Relaxed surfaces of TiRu2Zn2 (I4/mmm)

Miller indices refer to the conventional cell with roughly a = 3.0 Å, c = 15.3 Å. A slab's termination, or an adsorbate's site, needn't be the most stable one. Unless it was free, the lattice is the bulk crystal's, which may come from another functional.

A (001) slab (4 Ru, 2 Ti and 4 Zn atoms), relaxed in r2SCAN:
10
Lattice="3.0708 0 0 0 3.0708 0 0 0 27.9717" pbc="T T F"
Zn 0 0 7.453
Ru 1.535 1.535 8.82
Ti 0 0 10.335
Ru 1.535 1.535 11.793
Zn 0 0 13.264
Zn 1.535 1.535 14.708
Ru 0 0 16.178
Ti 1.535 1.535 17.636
Ru 0 0 19.151
Zn 1.535 1.535 20.519
